Relaxed structures from a DFT study of these cases:
- an O vacancy with added Se near the interface of amorphous Al2O3 on amorphous InGaZnO4
- an O vacancy near the interface of amorphous Al2O3 on amorphous InGaZnO4

They can include metastable forms and reference structures, such as a clean host or a free molecule. Learned potentials proposed many of the starting structures, and made any amorphous part.

A periodic cell (Al52Ga20In20O157SeZn20, charge +3, net moment 1 μB), relaxed in r2SCAN:
270
Lattice="11 0 0 0 11 0 0 0 25.6374" pbc="T T T"
Ga 8.275 3.716 0.059
O 0.342 9.979 0.228
O 7.596 9.428 0.256
In 2.592 3.957 0.45
O 5.733 7.138 0.602
Zn 3.53 0.607 0.71
Zn 6.829 0.085 0.828
O 9.023 5.226 1.084
Ga 5.705 5.269 1.061
In 3.641 7.515 1.095
In 9.461 9.174 1.078
O 5.829 3.22 1.152
O 1.484 7.787 1.174
O 3.859 5.373 1.344
In 0.055 6.211 1.252
Zn 0.029 2.981 1.579
O 9.063 3.04 1.634
O 0.245 1.061 1.685
O 3.03 2.243 1.685
O 3.343 9.944 1.703
Zn 1.481 9.708 1.824
O 0.888 4.529 2.252
O 5.786 0.333 2.468
O 9.624 7.534 2.522
O 8.724 10.678 2.463
Ga 5.819 2.177 2.59
O 6.416 5.592 2.84
Zn 8.422 5.852 2.937
Ga 10.312 0.373 3.092
O 4.339 7.769 3.091
O 0.326 9.772 3.423
Ga 2.865 2.109 3.484
Zn 8.889 2.952 3.595
In 4.255 9.97 3.575
O 1.058 6.775 3.706
O 7.19 2.168 3.817
O 4.62 2.767 3.896
Zn 4.958 4.795 3.933
Ga 1.312 4.93 4.019
Ga 10.7 7.994 3.954
O 9.362 4.663 4.248
In 7.37 10.998 4.206
Zn 2.891 7.178 4.255
In 6.053 7.415 4.298
O 2.907 0.512 4.423
O 1.637 3.076 4.378
O 10.075 1.53 4.492
O 3.192 5.258 4.595
O 5.995 9.482 4.579
O 7.938 7.013 5.005
Zn 1.48 10.152 4.959
O 2.942 8.918 5.089
Ga 5.775 2.558 5.492
O 6.18 4.371 5.499
O 8.768 10.165 5.538
Zn 0.146 2.918 5.642
O 10.674 8.201 5.739
O 0.826 4.947 5.943
In 8.281 5.104 5.943
O 6.652 1.047 5.987
O 5.026 6.915 6.097
In 2.775 4.156 6.424
Zn 2.817 0.983 6.543
In 9.764 0.569 6.645
O 4.184 2.464 6.569
In 8.677 8.338 6.609
O 0.803 10.807 6.641
Zn 0.288 6.607 6.721
In 3.89 8.414 6.896
O 9.739 2.662 7.038
O 1.564 2.502 7.096
Zn 5.643 5.467 7.297
O 4.121 10.572 7.282
O 9.396 6.381 7.357
O 1.787 7.75 7.529
O 6.959 8.925 7.74
In 6.363 10.941 7.688
O 7.417 4.485 7.765
Ga 0.798 9.332 7.757
O 4.017 4.592 8.085
O 8.393 0.478 8.31
O 10.073 9.063 8.376
In 8.06 2.633 8.5
Ga 4.365 2.749 8.5
O 6.033 1.935 8.616
In 0.265 3.032 8.689
Zn 8.525 5.582 8.959
O 4.146 8.463 9.016
Ga 3.8 10.396 9.137
O 5.875 6.212 9.177
O 1.911 9.835 9.243
O 10.853 1.107 9.359
O 3.32 1.326 9.394
Zn 2.262 7.772 9.524
O 9.501 3.93 9.572
In 6.237 8.231 9.556
O 1.865 3.821 9.782
Ga 9.899 8.001 9.885
O 5.579 10.484 9.904
Zn 1.485 0.503 10.055
Ga 4.62 5.295 10.147
O 0.413 7.011 10.11
O 8.245 7.163 10.094
In 9.269 0.181 10.285
O 4.597 3.432 10.385
Zn 5.981 1.574 10.575
O 7.931 1.808 10.634
O 3.09 6.38 10.67
Ga 2.927 2.726 10.99
In 1.179 5.37 11.075
O 9.731 9.342 11.18
In 9.212 3.138 11.622
O 1.94 1.293 11.732
O 0.19 3.554 11.776
Zn 7.364 6.419 11.765
O 3.219 9.214 11.798
O 5.344 5.958 11.858
Ga 4.165 7.493 11.922
Zn 4.888 10.313 11.921
O 5.796 8.552 11.995
O 4.941 1.191 12.166
O 7.926 4.639 12.21
O 9.907 0.875 12.362
O 2.766 3.857 12.531
Ga 9.767 8.7 12.92
Ga 0.649 0.942 12.975
O 8.188 7.698 13.09
Al 1.159 3.776 13.217
O 0.538 8.099 13.257
Ga 2.187 9.058 13.316
Zn 4.01 5.142 13.383
O 0.79 5.44 13.368
O 3.332 7.113 13.504
Ga 5.492 2.025 13.658
O 7.373 2.335 13.684
Al 7.109 4.156 13.658
Ga 6.641 8.498 13.744
O 5.384 3.857 13.798
O 1.386 10.651 13.975
O 6.571 10.329 14.084
In 8.57 0.605 14.257
O 0.642 2.469 14.324
O 9.537 9.774 14.389
Se 9.761 2.928 14.493
Al 0.642 6.753 14.456
O 7.353 5.416 14.899
O 3.033 9.132 15.022
O 5.758 7.606 15.184
O 10.14 7.06 15.306
O 5.159 1.401 15.368
Al 3.587 7.432 15.358
O 4.091 5.66 15.48
O 1.888 6.663 15.657
Al 1.918 10.354 15.74
Al 6.104 10.934 15.722
O 2.967 3.363 15.815
Al 5.79 5.636 15.876
Al 8.599 6.351 15.901
Al 9.875 8.814 15.854
O 7.769 0.258 16.22
Al 2.4 5.021 16.217
O 2.222 0.958 16.321
O 8.251 8.142 16.277
Al 1.36 2.48 16.359
O 0.418 9.525 16.397
Al 4.508 2.724 16.454
O 0.675 4.206 16.493
O 5.775 3.995 16.731
O 5.496 9.682 16.762
O 10.714 1.84 16.862
Al 6.577 8.195 16.89
Al 9.904 3.454 16.972
O 8.911 5.002 17.001
O 8.146 2.686 17.324
O 6.696 6.344 17.3
O 3.917 7.622 17.285
Al 7.332 4.192 17.597
O 2.704 10.068 17.63
Al 7.964 1.027 17.811
O 4.302 1.838 17.937
Al 4.191 9.251 17.874
O 2.597 5.197 17.953
Al 0.935 9.494 18.14
Al 2.636 0.951 18.227
O 1.669 2.536 18.258
Al 2.785 6.849 18.438
O 1.397 7.873 18.617
O 6.507 0.419 18.656
Al 10.919 1.714 18.743
Al 1.178 4.281 18.671
O 6.813 8.45 18.666
O 10.231 9.012 18.718
O 9.342 0.718 18.849
O 10.288 3.46 18.761
O 0.925 0.131 18.9
O 0.104 5.681 18.978
Al 7.243 6.727 19.107
O 7.515 4.657 19.305
O 8.956 6.745 19.397
Al 10.716 7.367 19.364
Al 5.128 1.381 19.472
Al 9.479 4.98 19.45
O 4.606 9.252 19.637
Al 9.505 10.225 19.75
Al 6.43 9.875 19.811
O 3.428 0.705 19.905
O 3.52 6.712 20.026
O 5.988 6.314 20.297
O 5.979 2.728 20.414
O 1.895 4.251 20.392
O 0.484 1.845 20.55
O 8.014 10.091 20.575
Al 6.15 4.558 20.743
Al 0.984 0.133 20.806
Al 4.912 7.683 20.784
O 5.643 0.251 20.942
O 2.043 9.679 20.884
Al 3.763 10.28 21.039
Al 3.002 5.431 21.111
O 0.141 7.381 21.087
O 9.744 4.701 21.184
O 10.449 10.331 21.18
Al 1.36 2.976 21.505
O 6.275 8.663 21.477
O 4.429 4.5 21.638
Al 6.556 1.609 21.745
Al 1.678 8.124 21.823
Al 0.187 5.727 21.949
O 3.707 8.364 22.001
O 8.227 2.145 22.238
O 1.975 6.313 22.229
Al 7.649 9.484 22.18
O 7.168 4.729 22.274
O 2.763 2.363 22.448
Al 8.751 3.884 22.377
O 1.039 0.372 22.628
O 0.647 4.014 22.688
O 3.903 10.886 22.833
Al 4.18 3.284 22.899
Al 10.647 10.169 22.943
O 7.119 0.005 23.147
O 5.621 2.253 23.136
O 9.112 8.994 23.057
Al 2.508 0.832 23.342
O 0.796 8.79 23.336
O 10.242 5.987 23.419
O 5.093 6.476 23.48
Al 6.61 5.725 23.646
Al 4.205 7.938 23.628
Al 8.425 1.23 23.792
Al 5.391 10.815 23.791
Al 9.418 7.423 23.871
O 9.271 3.7 24.101
O 9.949 0.435 24.198
O 7.683 7.065 24.195
O 5.459 9.1 24.248
Al 0.026 4.216 24.295
O 4.085 3.426 24.665
O 2.919 8.1 24.8
O 2.145 0.697 25.018
Al 5.714 2.593 25.038
O 6.664 4.583 25.049
Al 1.119 8.415 25.062
O 7.53 1.933 25.178
Al 6.64 8.153 25.173
O 5.235 0.764 25.305
O 0.447 2.708 25.291
O 1.087 5.226 25.307
Al 0.396 0.853 25.45
O 10.298 7.713 25.391

A periodic cell (Al52Ga20In20O157SeZn20, charge +4), relaxed in r2SCAN:
270
Lattice="11 0 0 0 11 0 0 0 25.6374" pbc="T T T"
O 0.257 9.929 0.238
Ga 8.281 3.736 0.325
O 7.552 9.482 0.265
In 2.568 3.973 0.519
O 5.627 7.175 0.584
Zn 3.562 0.559 0.722
Zn 6.984 0.267 0.766
Ga 5.692 5.315 1.06
O 8.935 5.335 1.058
In 3.546 7.509 1.131
In 9.398 9.106 1.062
O 5.903 3.276 1.187
In 10.918 6.157 1.161
O 1.38 7.736 1.169
O 3.842 5.376 1.4
O 9.117 2.676 1.621
O 3.147 2.227 1.693
Zn 0.018 2.934 1.68
O 3.291 9.899 1.716
O 0.425 0.994 1.757
Zn 1.421 9.672 1.839
O 0.925 4.551 2.193
O 5.791 0.335 2.427
O 8.716 10.674 2.411
O 9.625 7.554 2.541
Ga 5.723 2.176 2.574
O 6.397 5.65 2.841
Zn 8.423 5.841 2.9
Ga 10.295 0.366 3.035
O 4.293 7.76 3.119
Ga 2.849 2.101 3.474
Zn 8.836 2.963 3.493
O 0.318 9.777 3.472
In 4.223 9.952 3.567
O 7.117 2.213 3.81
O 1.057 6.783 3.812
O 4.587 2.791 3.924
Zn 4.952 4.804 3.903
Ga 1.333 4.945 3.992
Ga 10.695 8.015 3.975
In 7.318 10.993 4.106
O 9.39 4.633 4.229
O 1.57 3.08 4.274
Zn 2.888 7.187 4.335
In 6.046 7.416 4.278
O 10.05 1.522 4.444
O 2.918 0.529 4.455
O 3.2 5.248 4.618
O 5.954 9.488 4.589
O 7.931 6.999 5.001
Zn 1.46 10.195 5.01
O 2.922 8.953 5.132
Ga 5.875 2.592 5.436
O 8.707 10.084 5.404
O 6.218 4.422 5.483
Zn 0.173 2.941 5.588
O 10.666 8.226 5.784
In 8.333 5.103 5.922
O 6.744 1.067 5.962
O 0.881 4.936 5.996
O 5.03 6.957 6.105
In 9.693 0.576 6.381
Zn 2.981 1.021 6.487
In 2.844 4.176 6.457
O 4.312 2.515 6.594
In 8.655 8.312 6.557
Zn 0.331 6.627 6.703
O 0.694 10.819 6.671
In 3.911 8.464 6.908
O 1.664 2.451 7.012
O 9.824 2.637 7
Zn 5.721 5.508 7.25
O 4.202 10.617 7.296
O 9.428 6.415 7.37
O 1.782 7.82 7.586
In 6.424 10.941 7.632
O 7.487 4.472 7.75
O 7.076 8.951 7.803
Ga 0.794 9.394 7.817
O 8.492 0.503 8.143
O 4.122 4.636 8.107
In 8.158 2.629 8.477
Ga 4.529 2.778 8.498
O 6.162 1.917 8.645
In 0.322 2.922 8.575
O 10.129 9.197 8.649
Zn 8.577 5.591 8.957
O 4.226 8.525 9.017
O 6.041 6.265 9.144
Ga 3.914 10.457 9.171
O 1.992 9.944 9.251
O 3.459 1.368 9.43
O 9.595 3.901 9.537
Zn 2.364 7.91 9.554
In 6.324 8.276 9.616
O 1.934 3.708 9.669
O 10.896 1.296 9.813
O 5.71 10.485 9.9
In 9.345 10.965 9.979
Ga 4.772 5.335 10.07
Ga 10.008 7.999 10.078
Zn 1.587 0.536 10.171
O 0.587 7.123 10.227
O 8.393 7.11 10.213
O 4.733 3.49 10.37
Zn 6.178 1.411 10.572
O 8.124 1.619 10.612
O 3.26 6.437 10.583
In 1.384 5.341 10.776
Ga 3.097 2.754 10.915
O 9.816 9.409 11.337
In 9.45 2.96 11.531
O 2.092 1.444 11.779
Zn 7.567 6.305 11.85
O 3.346 9.263 11.816
O 0.213 3.979 11.874
O 5.491 5.949 11.85
Ga 4.269 7.507 11.888
O 5.925 8.501 11.939
Zn 5.054 10.304 12.147
O 5.173 1.202 12.203
O 2.83 4.185 12.321
O 8.234 4.527 12.35
O 10.085 1.266 12.818
Ga 0.889 1.063 13.114
Ga 9.816 8.807 13.082
Al 1.365 3.807 13.155
Zn 4.291 5.098 13.239
O 8.303 7.666 13.221
Ga 2.289 9.017 13.31
O 0.58 8.061 13.37
O 3.374 7.181 13.467
Ga 5.782 1.931 13.729
O 5.573 3.762 13.737
Al 7.302 4.076 13.741
Ga 6.706 8.446 13.753
O 7.644 2.327 14.016
O 0.719 5.298 13.99
O 6.273 10.208 14.04
O 1.432 10.581 13.963
O 1.232 2.491 14.238
O 9.512 9.841 14.555
In 9.09 0.921 14.7
Se 10.247 4.497 14.66
Al 0.732 6.952 14.733
O 7.388 5.442 14.898
O 3.084 9.14 15.063
O 5.751 7.576 15.197
O 4.216 5.647 15.323
Al 3.76 7.488 15.309
O 5.179 1.373 15.409
O 2.078 6.686 15.749
O 10.279 7.195 15.652
Al 1.926 10.332 15.742
Al 6.097 10.851 15.678
O 2.902 3.404 15.931
Al 5.869 5.641 15.854
Al 8.695 6.326 15.903
Al 1.206 2.454 16.072
Al 9.808 8.906 16.068
O 7.753 0.154 16.24
O 10.31 1.846 16.178
O 0.146 4.134 16.178
Al 2.771 5.111 16.201
O 8.193 8.083 16.289
O 2.084 0.958 16.353
O 0.43 9.583 16.438
Al 4.46 2.664 16.472
O 5.661 4 16.726
O 5.486 9.645 16.776
Al 6.543 8.154 16.942
Al 9.564 3.237 17.039
O 8.75 4.874 17
O 7.877 2.592 17.344
O 3.965 7.591 17.323
O 6.607 6.304 17.363
Al 7.153 4.165 17.672
O 2.693 10.074 17.66
Al 7.806 0.925 17.844
O 2.563 5.182 17.931
Al 4.188 9.248 17.895
O 4.155 1.877 17.999
O 1.308 2.582 18.069
Al 2.524 0.959 18.207
Al 0.941 9.484 18.168
Al 2.788 6.855 18.453
O 1.343 7.807 18.551
O 10.187 8.972 18.648
O 6.358 0.385 18.665
O 9.308 0.649 18.748
O 9.992 3.267 18.736
O 6.797 8.437 18.706
Al 1.274 4.267 18.778
O 0.861 0.166 18.883
O 0.051 5.523 18.872
Al 10.809 1.704 18.966
Al 7.19 6.704 19.14
O 7.439 4.634 19.348
O 8.936 6.669 19.282
Al 10.682 7.269 19.276
Al 9.392 4.888 19.396
Al 5.025 1.393 19.549
O 4.548 9.233 19.656
Al 9.459 10.166 19.732
O 3.267 0.738 19.95
Al 6.352 9.862 19.857
O 3.453 6.689 20.064
O 5.936 6.303 20.331
O 1.937 4.184 20.433
O 5.936 2.712 20.467
O 0.485 1.856 20.601
O 7.964 10.142 20.56
Al 1.015 0.11 20.806
Al 6.116 4.542 20.826
O 1.998 9.62 20.803
O 5.534 0.255 20.935
Al 4.875 7.668 20.854
O 0.098 7.332 21
O 9.77 4.641 21.083
Al 3.724 10.277 21.057
O 10.435 10.355 21.136
Al 2.97 5.437 21.199
O 6.238 8.692 21.472
Al 1.339 2.966 21.6
O 4.386 4.496 21.692
Al 6.578 1.586 21.845
Al 1.614 8.11 21.804
Al 0.06 5.729 21.95
O 3.631 8.366 22.019
Al 7.58 9.578 22.2
O 8.228 2.31 22.273
O 7.154 4.829 22.314
O 1.851 6.284 22.252
Al 8.802 4.139 22.479
O 1.051 0.35 22.598
O 2.709 2.392 22.572
O 0.529 4.006 22.714
O 3.869 10.892 22.831
Al 10.595 10.204 22.933
Al 4.152 3.305 22.978
O 9.057 9.053 23.037
O 7.003 0.081 23.051
O 5.598 2.314 23.17
O 9.786 5.91 23.197
O 0.733 8.786 23.293
Al 2.488 0.802 23.385
O 5.005 6.506 23.416
Al 6.531 5.784 23.691
Al 4.14 7.976 23.662
Al 9.26 7.442 23.825
Al 5.361 10.867 23.808
Al 8.683 1.68 23.891
O 10.007 0.532 24.201
O 9.315 3.506 24.212
O 7.547 7.17 24.205
O 5.375 9.15 24.27
Al 0.086 3.962 24.385
O 4.074 3.486 24.73
O 2.835 8.082 24.811
O 2.15 0.541 25.042
Al 1.04 8.39 25.043
Al 5.73 2.656 25.057
O 6.658 4.615 25.06
O 7.51 1.957 25.218
O 1.001 5.186 25.235
Al 6.551 8.24 25.222
O 5.217 0.824 25.311
O 10.252 7.673 25.278
O 0.604 2.606 25.38
Al 0.439 0.771 25.531

A periodic cell (Al52Ga20In20O157SeZn20, charge +4), relaxed in r2SCAN:
270
Lattice="11 0 0 0 11 0 0 0 25.6374" pbc="T T T"
O 7.603 9.514 0.246
O 0.308 9.958 0.244
Ga 8.308 3.75 0.352
In 2.602 3.97 0.542
O 5.687 7.19 0.603
Zn 3.623 0.557 0.741
Zn 7.052 0.288 0.817
Ga 5.722 5.322 1.077
O 8.997 5.334 1.079
In 3.598 7.533 1.111
In 9.438 9.139 1.073
O 5.939 3.275 1.196
In 10.97 6.185 1.205
O 1.432 7.758 1.167
O 3.873 5.393 1.395
O 9.11 2.666 1.646
O 3.167 2.222 1.702
Zn 0.004 2.936 1.684
O 3.323 9.895 1.716
O 0.439 1.007 1.78
Zn 1.453 9.686 1.856
O 0.946 4.515 2.198
O 5.797 0.336 2.426
O 8.713 10.703 2.417
O 9.609 7.579 2.536
Ga 5.726 2.175 2.584
O 6.405 5.633 2.86
Zn 8.432 5.855 2.906
Ga 10.293 0.388 3.057
O 4.309 7.751 3.113
Ga 2.84 2.077 3.482
Zn 8.811 2.946 3.519
O 0.296 9.774 3.452
In 4.231 9.945 3.587
O 0.989 6.753 3.732
O 7.101 2.19 3.843
O 4.572 2.787 3.915
Zn 4.924 4.804 3.904
Ga 1.289 4.917 3.992
Ga 10.671 8.022 3.98
In 7.325 0.003 4.15
O 9.351 4.621 4.239
Zn 2.825 7.173 4.217
O 1.593 3.054 4.34
In 6.039 7.405 4.296
O 2.918 0.503 4.444
O 10.034 1.511 4.487
O 3.156 5.255 4.59
O 5.972 9.478 4.581
O 7.933 7.001 4.991
Zn 1.468 10.211 4.957
O 2.869 8.898 5.077
Ga 5.784 2.555 5.46
O 6.141 4.383 5.498
O 8.716 10.108 5.451
Zn 0.094 2.931 5.592
O 10.661 8.208 5.787
O 0.8 4.905 5.932
In 8.242 5.085 5.906
O 6.697 1.068 6.011
O 5.028 6.88 6.107
In 2.769 4.118 6.378
In 9.694 0.561 6.497
Zn 2.841 0.956 6.62
O 4.189 2.459 6.561
In 8.637 8.318 6.58
O 0.736 10.809 6.646
Zn 0.246 6.553 6.694
In 3.815 8.33 6.86
O 9.713 2.642 7.017
O 1.546 2.502 7.085
O 4.156 10.457 7.204
Zn 5.607 5.406 7.285
O 9.358 6.366 7.348
O 1.732 7.684 7.52
In 6.323 10.895 7.639
O 7.394 4.445 7.742
O 6.965 8.898 7.747
Ga 0.721 9.269 7.674
O 3.951 4.541 8.134
O 8.386 0.456 8.222
In 8.018 2.586 8.437
O 10.012 9.098 8.41
Ga 4.299 2.677 8.512
O 5.991 1.918 8.647
In 0.218 3.053 8.603
Zn 8.482 5.556 8.923
O 4.1 8.377 8.994
O 3.259 1.187 9.095
Ga 3.767 10.299 9.059
O 5.828 6.127 9.192
O 1.853 9.793 9.165
O 9.491 3.938 9.544
Zn 2.177 7.747 9.513
In 6.197 8.157 9.507
O 10.808 1.264 9.587
Zn 1.521 0.56 9.843
O 1.659 3.84 9.932
Ga 9.824 7.97 9.862
O 5.542 10.424 9.861
In 9.249 0.071 10.135
Ga 4.474 5.236 10.051
O 0.334 7.002 10.105
O 8.182 7.109 10.09
O 4.398 3.369 10.439
Zn 5.964 1.485 10.551
O 7.924 1.708 10.58
O 3.011 6.341 10.67
Ga 2.74 2.884 11.17
In 1.018 5.391 11.167
O 9.642 9.305 11.181
In 9.246 3.035 11.463
O 2.049 1.237 11.603
Zn 7.338 6.287 11.727
O 3.217 9.21 11.683
O 5.284 5.889 11.843
Ga 4.129 7.458 11.843
Zn 4.869 10.257 11.833
O 5.792 8.485 11.971
O 5.088 1.094 12.215
O 0.083 3.454 12.162
O 8.028 4.549 12.236
O 9.885 0.866 12.38
Ga 0.709 0.905 12.772
O 2.639 3.91 12.751
Ga 9.788 8.598 12.886
O 8.205 7.58 13.088
O 0.64 5.636 13.198
Zn 4.129 5.046 13.271
O 0.57 8.179 13.281
Ga 2.271 9.06 13.269
O 3.314 7.281 13.469
Al 1.045 3.972 13.595
Ga 5.6 1.961 13.684
Al 7.238 4.067 13.687
Ga 6.649 8.402 13.677
O 7.515 2.259 13.762
O 5.506 3.782 13.791
O 1.433 10.653 13.878
In 8.48 0.363 14.052
O 6.602 10.232 14.092
O 0.762 2.183 14.249
Al 0.715 6.815 14.441
O 9.535 9.655 14.37
Se 10.016 2.415 14.664
O 7.41 5.385 14.889
O 3.109 9.244 15.037
O 5.805 7.571 15.185
O 4.148 5.692 15.293
Al 3.641 7.522 15.294
O 5.243 1.353 15.414
O 1.053 4.292 15.421
O 10.225 7.038 15.353
O 1.986 6.765 15.624
Al 1.879 10.393 15.645
Al 6.165 10.868 15.726
Al 5.822 5.671 15.789
Al 8.666 6.334 15.834
O 3.164 3.329 15.917
Al 9.903 8.782 15.862
Al 2.591 5.074 16.02
O 7.824 0.249 16.204
Al 1.521 2.629 16.175
O 8.286 8.075 16.3
O 2.041 0.978 16.378
O 10.519 2.333 16.374
O 0.417 9.574 16.393
Al 4.635 2.663 16.516
O 5.715 4.059 16.718
O 5.545 9.638 16.764
Al 6.612 8.152 16.916
O 8.866 4.984 16.982
Al 9.455 3.394 17.258
O 6.67 6.289 17.337
O 3.966 7.623 17.258
O 7.854 2.702 17.393
Al 7.156 4.363 17.667
O 2.724 10.101 17.671
Al 7.868 0.987 17.816
O 2.56 5.215 17.809
Al 4.213 9.26 17.859
O 4.234 1.846 18.005
O 1.378 2.692 18.088
Al 0.963 9.516 18.138
Al 2.596 0.926 18.221
Al 2.815 6.859 18.38
O 1.388 7.839 18.528
O 6.435 0.412 18.639
O 9.388 0.736 18.708
O 6.849 8.446 18.68
O 10.277 9.027 18.738
Al 1.371 4.359 18.806
O 0.916 0.223 18.883
O 10.017 3.329 18.866
O 0.094 5.565 18.887
Al 10.898 1.777 19.006
Al 7.266 6.757 19.185
Al 10.756 7.334 19.316
O 7.523 4.715 19.359
O 9.003 6.74 19.377
Al 9.458 4.975 19.514
Al 5.095 1.415 19.558
O 4.603 9.262 19.621
Al 9.53 10.256 19.734
Al 6.417 9.891 19.827
O 3.318 0.765 19.965
O 3.499 6.707 20.003
O 5.977 6.33 20.328
O 6.006 2.745 20.467
O 2.013 4.248 20.453
O 8.023 10.193 20.535
O 0.585 1.911 20.622
Al 1.089 0.154 20.826
Al 4.92 7.715 20.792
O 2.058 9.654 20.824
O 5.593 0.277 20.917
Al 6.166 4.574 20.851
O 0.187 7.347 21.032
Al 3.788 10.307 21.059
O 9.853 4.678 21.166
Al 3.051 5.502 21.207
O 10.482 10.453 21.153
O 6.307 8.715 21.422
Al 1.429 3.021 21.626
O 4.45 4.532 21.699
Al 1.68 8.15 21.826
Al 6.634 1.611 21.859
Al 0.153 5.769 22.023
O 3.71 8.377 21.999
Al 7.639 9.606 22.175
O 8.284 2.336 22.289
O 7.214 4.867 22.329
O 1.95 6.335 22.287
Al 8.849 4.157 22.521
O 1.122 0.383 22.616
O 2.792 2.415 22.574
O 0.639 4.055 22.758
O 3.935 10.911 22.832
Al 10.651 10.248 22.944
O 7.042 0.096 23.034
Al 4.216 3.348 22.998
O 9.111 9.08 23.021
O 5.661 2.358 23.174
O 9.873 5.947 23.256
O 0.781 8.822 23.302
Al 2.562 0.831 23.401
O 5.047 6.497 23.462
Al 6.586 5.804 23.721
Al 4.192 7.976 23.655
Al 9.314 7.482 23.844
Al 5.42 10.865 23.822
Al 8.744 1.71 23.909
O 10.062 0.558 24.21
O 9.371 3.529 24.225
O 7.601 7.194 24.211
O 5.428 9.148 24.261
Al 0.136 4.003 24.416
O 4.123 3.498 24.748
O 2.882 8.11 24.795
O 2.209 0.576 25.055
Al 5.774 2.655 25.07
O 6.714 4.633 25.085
Al 1.085 8.417 25.053
O 7.558 1.972 25.22
Al 6.603 8.257 25.234
O 5.266 0.832 25.31
O 1.051 5.217 25.273
O 10.297 7.711 25.3
O 0.641 2.63 25.399
Al 0.497 0.793 25.548
